Relaxed structures from a DFT study of the 180° domain wall on (10-10) in wurtzite Al0.667Sc0.333N

They can include metastable forms and reference structures, such as a clean host or a free molecule. Learned potentials proposed many of the starting structures, and made any amorphous part.

The alloy with the wall at one place (Al72N108Sc36), relaxed in r2SCAN+rVV10:
216
Lattice="9.9716 0 0.008 0 9.793 -0.0107 0.0199 1.606 25.4779" pbc="T T T"
N 2.794 2.227 0.871
N 7.702 5.638 0.88
N 2.626 5.666 0.938
Al 4.606 5.683 0.894
N 7.754 8.741 0.857
Al 4.691 8.904 0.946
Al 4.702 2.288 0.96
Al 9.653 2.366 1.017
Sc 9.829 5.61 0.954
Al 9.656 8.883 0.992
N 7.733 2.5 1.108
N 2.784 8.987 1.087
N 5.229 7.25 1.722
Al 2.149 0.751 1.844
N 5.134 4.04 1.833
Al 7.12 4.11 1.843
Al 7.161 7.213 1.768
N 0.195 0.725 1.873
N 5.197 0.709 1.853
Sc 7.25 0.664 1.876
Sc 2.351 3.926 1.934
N 0.285 3.86 1.967
N 0.17 7.377 2
Sc 2.239 7.315 2.051
N 2.74 0.789 3.64
N 7.755 4.214 3.635
Al 4.65 0.773 3.668
Al 9.635 4.049 3.746
N 7.586 7.254 3.703
N 7.812 0.583 3.821
Al 9.667 0.697 3.774
Al 4.71 4.027 3.79
Sc 4.888 7.204 3.785
Al 9.559 7.273 3.797
N 2.835 4.14 3.933
N 2.843 7.163 4.008
N 5.172 2.369 4.529
Sc 7.299 2.405 4.606
N 5.254 9.047 4.619
N 0.051 2.399 4.689
N 0.254 5.637 4.673
Al 7.209 5.649 4.713
N 0.154 8.873 4.678
Al 7.169 8.874 4.672
Sc 2.177 2.413 4.768
Al 2.181 5.638 4.829
Sc 2.243 8.918 4.796
N 5.332 5.46 4.869
Al 9.704 5.669 6.535
N 7.835 5.771 6.487
N 7.677 8.742 6.487
Al 9.611 8.833 6.504
Sc 4.723 2.431 6.597
N 7.763 2.433 6.587
Al 9.659 2.412 6.592
Sc 4.807 8.869 6.64
N 2.718 5.612 6.677
Al 4.643 5.587 6.657
N 2.609 2.363 6.814
N 2.728 8.938 6.825
N 0.324 7.276 7.336
N 0.105 0.703 7.403
Al 7.174 7.224 7.492
Al 2.199 7.255 7.546
Al 2.069 0.728 7.612
Sc 7.388 0.706 7.594
N 5.344 0.778 7.559
N 0.194 4.045 7.568
Al 2.136 4.03 7.631
Sc 7.268 4.108 7.59
N 5.264 7.084 7.619
N 5.181 4.12 7.679
N 7.742 7.352 9.292
Sc 4.68 0.751 9.447
N 2.647 7.218 9.432
Al 4.621 7.171 9.422
Sc 9.807 7.242 9.387
N 2.488 0.74 9.489
Sc 9.801 0.745 9.539
N 2.696 4.03 9.462
Al 9.697 4.016 9.509
Al 4.617 4.07 9.472
N 7.832 3.955 9.551
N 7.69 0.736 9.679
N 5.27 8.732 10.247
N 5.297 2.525 10.297
Al 7.168 8.832 10.33
Al 2.145 2.445 10.38
Al 7.182 2.418 10.395
Al 2.183 5.603 10.437
Al 2.172 8.834 10.4
N 0.272 2.502 10.459
N 0.263 5.547 10.475
N 5.085 5.638 10.463
Sc 7.201 5.683 10.455
N 0.303 8.843 10.562
Al 9.608 2.438 12.243
N 2.716 2.468 12.158
N 7.689 2.523 12.214
N 2.725 8.746 12.182
N 7.68 8.672 12.168
Sc 4.787 2.431 12.287
N 2.711 5.62 12.307
Al 4.617 5.62 12.342
Al 9.684 5.62 12.321
Sc 4.795 8.776 12.265
Al 9.608 8.795 12.309
N 7.811 5.639 12.445
N 0.262 3.986 13.061
Al 2.165 3.975 13.112
Al 2.15 7.247 13.138
Sc 2.23 10.512 13.15
Al 7.188 4.053 13.174
N 0.23 7.243 13.196
Al 7.184 7.2 13.238
Sc 7.396 10.487 13.198
N 9.951 10.52 13.241
N 5.274 4.132 13.265
N 5.267 7.094 13.284
N 5.167 10.493 13.318
N 2.351 3.785 15.007
N 7.359 3.902 15.025
N 2.286 7.396 15.027
Sc 0.218 3.866 15.098
Al 5.377 3.941 15.125
Al 0.363 7.318 15.108
N 7.263 7.401 15.116
Al 5.354 7.277 15.151
Al 5.332 10.439 15.184
N 7.216 10.371 15.208
Al 0.321 10.46 15.203
N 2.255 10.504 15.208
Sc 2.818 5.583 15.917
N 4.961 5.594 15.961
Sc 7.757 5.635 16.023
N 9.876 5.711 15.974
Al 2.842 8.908 16.009
Al 2.869 2.285 16.055
N 4.845 2.298 16.077
N 4.742 8.852 16.079
Al 7.854 8.887 16.07
N 9.749 8.862 16.059
N 9.773 2.156 16.213
Sc 7.711 2.252 16.188
N 2.25 8.969 17.796
N 2.287 2.269 17.917
Al 0.364 8.917 17.893
Al 5.354 8.924 17.917
N 7.244 9.014 17.858
Al 0.38 2.2 18
Al 5.312 2.217 17.983
Sc 0.29 5.516 17.985
N 2.423 5.473 17.951
Sc 5.28 5.513 18.005
N 7.423 5.396 18.087
N 7.183 2.258 18.175
N 4.685 3.74 18.811
Al 2.824 3.848 18.832
Al 2.844 10.45 18.799
Sc 2.8 7.286 18.892
Sc 7.751 7.299 18.89
N 9.89 7.347 18.867
N 4.951 7.371 18.931
N 4.747 10.44 18.896
N 9.733 10.435 18.906
Al 7.826 10.468 18.932
N 9.772 3.718 18.99
Al 7.875 3.779 18.997
N 2.229 10.251 20.576
N 2.32 3.981 20.657
Al 0.34 10.408 20.718
N 7.329 3.716 20.799
Al 0.383 3.839 20.779
Sc 5.258 3.782 20.766
Al 5.367 7.3 20.793
Al 5.349 10.402 20.764
N 7.261 10.423 20.759
Sc 0.302 7.228 20.893
N 2.367 7.177 20.911
N 7.289 7.344 20.874
Al 2.877 5.522 21.624
N 4.813 5.655 21.553
Al 2.902 8.828 21.637
Sc 2.686 2.191 21.672
Al 7.905 2.168 21.693
N 9.878 2.226 21.727
Sc 7.758 5.518 21.712
N 4.81 8.847 21.738
N 4.755 2.074 21.808
N 9.837 5.363 21.761
Al 7.795 8.908 21.756
N 9.657 9.003 21.769
N 2.184 8.934 23.338
N 7.322 2.098 23.503
N 2.405 5.36 23.48
Al 0.332 8.913 23.496
Al 5.405 2.141 23.585
Al 0.32 2.322 23.631
N 2.183 2.411 23.633
Al 0.424 5.417 23.551
Sc 5.184 5.621 23.599
N 7.296 8.821 23.598
Al 5.368 8.872 23.614
N 7.241 5.702 23.671
N 9.921 7.177 24.302
Sc 2.607 7.23 24.373
N 4.933 3.749 24.532
Al 2.921 3.844 24.482
Sc 7.653 3.915 24.54
Al 7.884 7.241 24.459
N 4.713 7.37 24.517
N 4.855 10.434 24.536
Al 7.889 10.38 24.466
Sc 2.719 10.49 24.528
N 9.865 10.457 24.544
N 9.797 3.923 24.568

The alloy with the wall at one place (Al72N108Sc36), relaxed in r2SCAN+rVV10:
216
Lattice="9.9716 0 -0.0104 0 9.793 -0.0089 -0.0271 1.6106 25.4526" pbc="T T T"
N 7.791 8.817 0.847
N 7.737 2.506 0.933
N 2.691 2.567 0.898
N 2.498 8.708 0.902
Sc 9.908 8.813 0.913
Al 4.597 2.423 0.982
Al 9.662 2.441 0.957
N 7.817 5.507 0.965
Al 9.72 5.568 1.02
Al 4.499 8.823 0.992
N 2.686 5.63 1.137
Al 4.578 5.605 1.058
N 4.97 0.714 1.777
Sc 7.154 0.71 1.768
Sc 2.26 0.778 1.842
N 0.164 0.852 1.828
N 0.247 3.989 1.906
Al 2.127 4.042 1.901
N 5.234 3.993 1.916
Al 7.151 4.019 1.867
N 5.076 7.24 1.912
Sc 7.205 7.204 1.915
Al 2.135 7.165 2.011
N 0.231 7.067 2.062
Al 9.631 4.049 3.734
N 2.745 4.122 3.664
N 7.731 4.129 3.679
Sc 4.723 0.636 3.835
Sc 9.684 0.666 3.816
Al 4.621 4.062 3.757
N 2.704 7.212 3.836
Al 4.608 7.151 3.781
N 2.599 0.562 3.853
N 7.522 0.586 3.862
Al 9.644 7.128 3.87
N 7.772 7.172 3.92
N 5.282 8.641 4.649
Sc 2.297 2.407 4.738
N 0.177 2.484 4.661
Sc 7.145 2.451 4.739
Al 2.146 5.584 4.683
N 5.238 5.592 4.703
Al 7.145 5.609 4.73
Al 7.155 8.715 4.748
N 4.958 2.501 4.808
N 0.242 5.559 4.775
N 0.219 8.672 4.828
Al 2.11 8.776 4.75
N 2.801 5.421 6.445
N 2.688 8.911 6.525
Al 4.683 5.501 6.563
N 7.681 5.54 6.573
Al 9.594 5.601 6.591
N 7.632 8.647 6.589
Al 9.57 8.697 6.616
Sc 4.763 8.793 6.608
Al 4.561 2.399 6.683
Sc 9.826 2.413 6.686
N 7.779 2.517 6.66
N 2.568 2.297 6.82
N 5.226 0.83 7.445
Al 2.085 0.573 7.536
Sc 7.291 0.724 7.488
Al 2.172 4.024 7.531
N 5.232 3.956 7.539
Al 7.127 4.006 7.549
Al 7.12 7.074 7.54
Sc 2.211 7.156 7.491
N 0.119 0.48 7.561
N 0.294 4.2 7.646
N 5.192 7.018 7.624
N 0.123 7.163 7.572
N 2.853 4.018 9.246
N 7.701 7.024 9.344
N 2.638 10.281 9.325
Al 9.592 0.664 9.377
Al 4.704 3.995 9.382
N 7.673 3.995 9.382
Al 9.579 4.058 9.387
Al 9.583 7.116 9.403
N 2.78 7.341 9.443
Sc 4.745 0.661 9.453
N 7.685 0.814 9.495
Al 4.673 7.196 9.464
Sc 2.169 2.317 10.137
N 0.086 2.352 10.076
Al 7.204 2.42 10.315
Al 7.085 5.528 10.29
N 5.119 5.583 10.332
Al 2.054 8.806 10.303
N 5.261 2.466 10.381
N 0.145 5.583 10.415
Sc 2.29 5.614 10.366
N 5.266 8.709 10.414
N 0.021 8.811 10.355
Sc 7.378 8.804 10.407
N 2.055 2.328 12.145
Sc 9.948 2.341 12.176
N 7.168 5.438 12.168
Al 5.255 5.55 12.229
N 2.168 8.742 12.174
Al 5.392 2.367 12.253
N 7.426 2.371 12.26
Al 0.299 5.656 12.336
Al 0.254 8.799 12.316
Al 5.306 8.878 12.304
N 2.204 5.696 12.399
N 7.19 8.985 12.455
N 4.769 3.929 13.073
N 4.775 7.215 13.14
Al 2.822 7.26 13.144
Sc 2.687 10.496 13.14
N 4.804 10.564 13.124
Sc 2.669 3.919 13.226
Al 7.812 4.012 13.201
Sc 7.66 7.152 13.205
N 9.716 7.232 13.206
N 9.725 4.114 13.281
N 9.692 10.353 13.284
Al 7.775 10.542 13.253
N 2.16 7.309 14.899
Al 5.255 7.228 15.018
Al 0.296 7.274 15.038
Al 5.277 10.552 15.013
N 7.167 10.722 15.021
Al 0.25 3.946 15.133
Sc 5.261 3.937 15.072
N 7.361 4.005 15.051
Al 0.278 10.538 15.114
N 2.139 10.663 15.133
N 2.146 3.826 15.225
N 7.16 7.084 15.175
N 4.79 8.897 15.774
N 4.622 5.697 15.887
N 9.67 2.324 16.029
Al 7.776 2.412 16.006
Sc 2.572 5.636 16.033
Al 7.858 5.566 16.015
N 9.83 5.642 16.008
Sc 2.662 8.924 16.006
Sc 7.711 8.911 15.962
N 4.642 2.199 16.118
Al 2.751 2.316 16.135
N 9.883 8.892 16.055
N 7.131 2.473 17.798
N 7.254 5.506 17.787
Al 0.307 2.342 17.871
Al 5.236 2.342 17.93
Sc 5.17 5.545 17.864
Al 0.306 5.604 17.901
Al 0.378 8.902 17.947
N 7.134 8.917 17.89
Sc 5.079 8.963 17.868
N 2.199 2.344 17.968
N 2.231 5.592 18.125
N 2.326 8.898 18.113
Al 7.761 3.987 18.736
N 9.663 3.966 18.65
N 9.794 7.253 18.712
Sc 7.713 7.218 18.84
N 4.652 3.832 18.913
Al 2.771 3.918 18.92
N 4.678 7.235 18.855
N 9.825 10.524 18.863
Sc 7.719 10.576 18.869
Al 2.768 7.228 18.963
Al 2.76 10.588 18.96
N 4.682 10.673 18.986
N 7.216 4.083 20.582
Sc 0.205 3.93 20.701
Al 5.263 3.93 20.7
N 2.287 3.903 20.757
N 2.36 7.236 20.829
Sc 0.234 7.252 20.774
Sc 5.183 7.256 20.808
N 7.111 10.412 20.821
Al 0.32 10.545 20.771
N 2.227 10.577 20.785
Al 5.231 10.556 20.791
N 7.338 7.247 20.921
N 4.655 5.441 21.603
Al 2.784 5.516 21.645
N 9.673 2.251 21.732
Al 2.841 2.353 21.73
Al 7.761 5.564 21.685
Al 7.79 8.92 21.722
Al 2.762 8.956 21.653
N 4.616 9.036 21.655
N 9.695 9.007 21.693
N 4.815 2.364 21.782
Sc 7.592 2.36 21.777
N 9.652 5.57 21.815
Al 0.307 2.346 23.542
N 2.238 5.44 23.462
N 7.236 5.403 23.482
Al 0.322 8.946 23.491
N 2.216 9.009 23.451
N 7.27 8.989 23.527
N 2.204 2.349 23.561
Al 0.332 5.509 23.58
Sc 5.159 5.508 23.597
Sc 5.176 8.941 23.633
Al 5.253 2.323 23.716
N 7.14 2.328 23.819
N 9.75 10.518 24.312
Sc 7.79 7.186 24.402
Al 2.683 10.528 24.438
Al 7.843 10.508 24.448
Al 2.743 3.931 24.463
Al 7.792 3.946 24.508
N 9.732 3.942 24.48
N 0.023 7.24 24.51
Sc 2.501 7.237 24.528
N 4.64 3.832 24.581
N 4.702 7.219 24.645
N 4.571 10.616 24.598

The alloy with the wall at one place (Al72N108Sc36), relaxed in r2SCAN+rVV10:
216
Lattice="9.9716 0 0 0 9.793 0 -0.0536 1.5874 25.454" pbc="T T T"
N 7.791 8.819 0.845
N 7.735 2.507 0.932
N 2.69 2.569 0.896
N 2.498 8.71 0.903
Sc 9.908 8.815 0.921
Al 4.596 2.425 0.981
Al 9.661 2.443 0.967
N 7.816 5.508 0.963
Al 9.718 5.571 1.029
Al 4.497 8.824 0.994
N 2.683 5.633 1.137
Al 4.575 5.606 1.057
N 4.966 0.716 1.778
Sc 7.15 0.711 1.765
Sc 2.261 0.781 1.842
N 0.166 0.854 1.824
N 0.243 3.991 1.904
Al 2.122 4.044 1.897
N 5.232 3.995 1.914
Al 7.149 4.02 1.865
N 5.073 7.24 1.91
Sc 7.202 7.205 1.911
Al 2.133 7.167 2.01
N 0.229 7.071 2.06
N 2.738 4.125 3.66
N 7.724 4.13 3.68
Al 9.625 4.052 3.743
Sc 4.718 0.641 3.837
Sc 9.685 0.668 3.82
Al 4.616 4.066 3.753
N 2.7 7.214 3.84
Al 4.604 7.153 3.78
N 2.595 0.569 3.855
N 7.524 0.588 3.857
Al 9.641 7.134 3.877
N 7.768 7.174 3.916
N 5.282 8.644 4.636
Sc 2.3 2.414 4.74
Sc 7.129 2.448 4.733
N 0.178 2.484 4.652
Al 2.133 5.584 4.678
N 5.226 5.593 4.705
Al 7.131 5.611 4.721
Al 7.154 8.719 4.739
N 4.952 2.511 4.805
N 0.231 5.566 4.767
N 0.219 8.677 4.832
Al 2.109 8.781 4.751
N 2.784 5.402 6.443
N 2.702 8.922 6.525
Al 4.661 5.489 6.57
N 7.659 5.547 6.569
Al 9.566 5.612 6.592
N 7.63 8.644 6.582
Al 9.572 8.691 6.635
Sc 4.774 8.8 6.6
Al 4.569 2.409 6.692
Sc 9.788 2.393 6.68
N 7.753 2.513 6.655
N 2.603 2.306 6.828
N 5.239 0.831 7.409
Al 2.119 0.592 7.504
Sc 7.344 0.714 7.505
Al 2.122 4.015 7.49
Al 7.135 4.008 7.534
Al 7.117 7.079 7.513
Sc 2.229 7.156 7.474
N 0.122 0.477 7.568
N 5.2 3.963 7.561
N 0.217 4.172 7.555
N 5.135 7.018 7.606
N 0.097 7.156 7.569
N 2.181 4.062 9.329
N 7.286 3.974 9.434
Al 0.278 4.05 9.417
N 7.247 7.066 9.406
N 2.323 10.31 9.385
Al 0.33 0.59 9.452
Sc 5.111 0.719 9.46
N 7.197 0.81 9.532
Al 5.345 4 9.484
Al 5.329 7.109 9.498
Al 0.259 7.228 9.485
N 2.159 7.319 9.487
N 9.756 2.322 10.116
Sc 2.681 2.365 10.278
Al 7.824 2.38 10.284
Al 7.817 5.53 10.349
N 4.777 2.49 10.44
Sc 2.755 5.641 10.415
N 4.829 5.562 10.393
N 9.742 5.601 10.435
N 4.754 8.672 10.443
Al 2.81 8.778 10.387
Sc 7.691 8.848 10.405
N 9.773 8.849 10.434
Sc 0.055 2.327 12.227
N 2.083 2.333 12.198
Al 5.415 2.37 12.211
N 7.433 2.367 12.218
N 7.223 5.449 12.15
Al 5.332 5.542 12.209
N 2.247 8.754 12.193
Al 0.295 5.661 12.318
Al 0.333 8.803 12.286
Al 5.264 8.867 12.291
N 2.169 5.705 12.371
N 7.134 8.988 12.381
N 4.819 3.938 13.081
N 4.824 10.572 13.131
Sc 2.7 3.951 13.238
Al 7.826 4 13.195
Al 2.837 7.24 13.166
N 4.8 7.19 13.151
Sc 7.67 7.182 13.192
N 9.733 7.25 13.205
Sc 2.722 10.503 13.198
Al 7.772 10.528 13.22
N 9.739 4.111 13.29
N 9.703 10.334 13.296
N 2.169 7.29 14.909
N 7.381 3.996 15.047
Al 5.273 7.217 15.021
Al 0.303 7.266 15.031
Al 5.299 10.545 15.011
N 7.189 10.707 15.005
Al 0.262 3.942 15.132
Sc 5.284 3.93 15.077
Al 0.279 10.524 15.121
N 2.162 3.82 15.225
N 7.18 7.082 15.165
N 2.14 10.65 15.166
N 4.802 8.889 15.775
N 4.635 5.69 15.895
N 9.683 2.318 16.039
Al 7.791 2.401 16
Sc 2.585 5.625 16.049
Al 7.873 5.561 16.009
N 9.842 5.635 16.018
Sc 2.674 8.907 16.018
Sc 7.725 8.904 15.968
N 4.655 2.189 16.119
Al 2.765 2.31 16.144
N 9.891 8.879 16.071
N 7.141 2.466 17.793
N 7.267 5.502 17.781
Al 0.316 2.337 17.871
Al 5.245 2.336 17.931
Sc 5.184 5.54 17.869
Al 0.311 5.599 17.902
N 7.143 8.912 17.894
Sc 5.089 8.959 17.87
N 2.208 2.342 17.974
Al 0.386 8.895 17.951
N 2.236 5.588 18.134
N 2.334 8.892 18.119
Al 7.769 3.982 18.733
N 9.67 3.961 18.66
N 9.8 7.247 18.726
Sc 7.721 7.212 18.842
N 4.66 3.826 18.914
Al 2.78 3.914 18.925
N 4.687 7.231 18.858
N 9.833 10.519 18.873
Sc 7.728 10.572 18.871
Al 2.776 7.223 18.969
Al 2.768 10.584 18.964
N 4.69 10.668 18.988
N 7.222 4.081 20.579
Sc 0.21 3.927 20.701
Al 5.269 3.927 20.701
N 2.292 3.901 20.76
Sc 0.24 7.249 20.777
N 2.366 7.234 20.833
Sc 5.188 7.254 20.811
N 7.116 10.411 20.822
Al 0.326 10.543 20.772
N 2.232 10.574 20.787
Al 5.236 10.553 20.792
N 7.343 7.245 20.922
N 4.659 5.438 21.604
Al 2.789 5.513 21.647
N 9.678 2.249 21.742
Al 2.845 2.351 21.732
Al 7.765 5.561 21.684
Al 7.794 8.918 21.723
Al 2.767 8.954 21.655
N 4.62 9.034 21.657
N 9.699 9.005 21.703
N 4.82 2.361 21.783
Sc 7.596 2.359 21.777
N 9.656 5.567 21.824
Al 0.309 2.345 23.542
N 2.239 5.439 23.462
N 7.238 5.401 23.481
Al 0.324 8.945 23.491
N 2.218 9.009 23.452
N 7.272 8.988 23.526
N 2.205 2.349 23.561
Al 0.334 5.508 23.579
Sc 5.161 5.507 23.597
Sc 5.178 8.941 23.635
Al 5.255 2.321 23.717
N 7.142 2.328 23.818
N 9.751 10.518 24.321
Sc 7.792 7.185 24.4
Al 2.684 10.528 24.44
Al 7.844 10.508 24.447
Al 2.744 3.93 24.463
Al 7.793 3.945 24.508
N 9.732 3.941 24.489
N 0.024 7.239 24.509
Sc 2.501 7.236 24.527
N 4.641 3.831 24.581
N 4.701 7.218 24.644
N 4.572 10.616 24.599

The alloy with the wall at one place (Al72N108Sc36), relaxed in r2SCAN+rVV10:
216
Lattice="9.9716 0 0 0 9.793 0 -0.0536 1.5874 25.454" pbc="T T T"
N 7.798 8.815 0.849
N 7.743 2.506 0.935
N 2.698 2.567 0.903
N 2.504 8.707 0.906
Sc 9.915 8.81 0.925
Al 4.604 2.423 0.986
Al 9.668 2.441 0.97
N 7.823 5.507 0.968
Al 9.726 5.569 1.034
Al 4.505 8.822 0.996
N 2.692 5.631 1.142
Al 4.584 5.605 1.062
N 4.977 0.714 1.78
Sc 7.16 0.709 1.767
Sc 2.266 0.778 1.844
N 0.169 0.85 1.827
N 0.253 3.99 1.908
Al 2.132 4.043 1.903
N 5.241 3.993 1.918
Al 7.158 4.019 1.87
N 5.083 7.24 1.915
Sc 7.213 7.203 1.921
Al 2.14 7.165 2.016
N 0.236 7.067 2.07
Al 9.636 4.049 3.745
N 2.751 4.124 3.665
N 7.737 4.129 3.682
Sc 4.73 0.634 3.837
Sc 9.688 0.663 3.824
Al 4.627 4.064 3.757
Al 4.613 7.15 3.782
N 2.709 7.212 3.841
N 2.607 0.56 3.854
N 7.527 0.584 3.862
Al 9.651 7.128 3.89
N 7.78 7.171 3.927
N 5.289 8.638 4.649
Sc 2.308 2.406 4.737
Sc 7.145 2.449 4.737
N 0.187 2.481 4.652
Al 2.15 5.583 4.685
N 5.245 5.591 4.704
Al 7.153 5.607 4.737
N 4.959 2.502 4.805
N 0.246 5.556 4.785
N 0.225 8.675 4.838
Al 7.163 8.714 4.752
Al 2.115 8.777 4.755
N 2.803 5.418 6.446
N 2.693 8.917 6.53
Al 4.686 5.499 6.56
N 7.688 5.537 6.582
Al 9.598 5.594 6.615
N 7.639 8.646 6.594
Al 9.575 8.701 6.637
Sc 4.771 8.788 6.605
Al 4.566 2.401 6.68
Sc 9.829 2.41 6.682
N 7.785 2.519 6.652
N 2.575 2.297 6.82
N 5.244 0.828 7.424
Al 2.08 0.578 7.541
Sc 7.313 0.727 7.493
Al 2.173 4.022 7.534
N 5.235 3.959 7.535
Al 7.133 7.072 7.55
Sc 2.213 7.156 7.487
N 0.112 0.492 7.583
Al 7.131 4 7.557
N 5.203 7.011 7.625
N 0.127 7.163 7.578
N 0.292 4.18 7.659
N 2.853 4.042 9.247
N 2.636 10.291 9.331
Sc 4.728 0.654 9.41
Al 9.612 0.671 9.429
Al 4.71 4.021 9.375
N 7.662 3.97 9.389
Al 9.573 4.022 9.41
N 7.714 7.038 9.358
Al 9.597 7.139 9.419
N 2.78 7.318 9.432
N 7.687 0.819 9.505
Al 4.677 7.165 9.456
Sc 2.213 2.331 10.17
N 0.136 2.35 10.182
Al 7.124 2.409 10.349
N 5.204 2.457 10.342
Al 7.118 5.523 10.324
Al 2.095 8.803 10.332
N 0.142 5.572 10.398
Sc 2.232 5.613 10.373
N 5.191 5.582 10.374
N 5.232 8.703 10.416
N 0.109 8.816 10.381
Sc 7.291 8.811 10.396
N 2.766 2.36 12.121
Al 4.667 2.375 12.142
N 7.711 5.414 12.117
N 2.709 8.715 12.122
Sc 9.661 2.334 12.25
N 7.551 2.362 12.214
Al 9.598 5.541 12.229
Al 4.687 5.662 12.231
Al 4.629 8.755 12.214
N 2.81 5.746 12.327
Al 9.635 8.907 12.291
N 7.76 9.05 12.386
N 5.12 3.979 13.04
Al 7.093 3.952 13.102
N 0.025 7.213 13.114
Al 2.053 7.246 13.076
N 5.25 7.229 13.132
N 5.035 10.5 13.089
Al 7.032 10.591 13.12
Sc 2.348 4 13.237
Sc 7.373 7.182 13.158
N 0.266 10.404 13.237
Sc 2.401 10.464 13.186
N 0.228 4.073 13.255
N 2.092 7.288 14.916
N 7.125 0.935 14.989
N 7.297 4.004 15.013
Al 5.313 7.242 15.024
Al 0.302 3.939 15.15
Sc 5.159 3.943 15.107
Al 0.222 7.256 15.064
Al 0.335 10.545 15.129
Al 5.229 10.54 15.063
N 7.261 7.112 15.189
N 2.208 10.651 15.241
N 2.246 3.835 15.294
N 4.795 8.877 15.794
N 4.646 5.744 15.906
Sc 7.725 8.958 15.947
N 9.676 2.33 16.022
Al 7.761 2.42 15.954
Al 7.849 5.538 15.99
N 9.815 5.607 16.014
Sc 2.681 8.877 16.022
Sc 2.601 5.668 16.058
N 9.871 8.909 16.055
N 4.657 2.187 16.16
Al 2.785 2.311 16.204
N 7.153 2.468 17.783
N 7.263 5.5 17.777
Al 0.305 2.342 17.876
Al 0.305 5.596 17.9
Sc 5.187 5.551 17.881
Al 0.381 8.905 17.944
N 7.143 8.927 17.888
Sc 5.092 8.964 17.884
N 2.196 2.347 18.007
Al 5.263 2.34 17.953
N 2.232 5.596 18.139
N 2.329 8.893 18.122
Al 7.77 3.983 18.73
N 9.669 3.964 18.665
N 9.8 7.252 18.71
Sc 7.722 7.22 18.822
N 4.661 3.833 18.919
Al 2.779 3.922 18.935
N 4.686 7.238 18.87
N 9.831 10.522 18.875
Sc 7.729 10.578 18.873
Al 2.773 7.229 18.979
Al 2.767 10.585 18.974
N 4.69 10.673 19.001
N 7.223 4.081 20.58
Sc 0.214 3.929 20.705
Al 5.271 3.931 20.707
N 2.296 3.906 20.77
N 2.359 7.237 20.839
Sc 0.232 7.252 20.77
Sc 5.201 7.258 20.817
N 7.118 10.413 20.827
Al 0.328 10.544 20.776
N 2.233 10.574 20.797
Al 5.239 10.555 20.802
N 7.357 7.247 20.912
N 4.663 5.444 21.608
N 9.681 2.251 21.746
Al 2.848 2.353 21.738
Al 2.791 5.519 21.654
Al 7.77 5.563 21.683
Al 7.799 8.92 21.723
Al 2.768 8.953 21.662
N 4.623 9.033 21.663
N 9.704 9.005 21.706
N 4.822 2.365 21.79
Sc 7.599 2.361 21.781
N 9.661 5.569 21.826
Al 0.314 2.346 23.546
N 2.245 5.44 23.469
N 7.244 5.403 23.481
Al 0.329 8.945 23.494
N 2.222 9.009 23.458
N 7.278 8.987 23.528
N 2.21 2.349 23.568
Al 0.339 5.509 23.582
Sc 5.166 5.508 23.602
Sc 5.184 8.941 23.64
Al 5.26 2.322 23.722
N 7.147 2.328 23.823
N 9.756 10.517 24.325
Sc 7.797 7.185 24.405
Al 2.69 10.528 24.444
Al 7.85 10.507 24.45
Al 2.749 3.931 24.468
Al 7.799 3.946 24.51
N 9.738 3.942 24.492
N 0.029 7.24 24.514
Sc 2.507 7.237 24.533
N 4.647 3.832 24.586
N 4.708 7.218 24.649
N 4.577 10.616 24.603
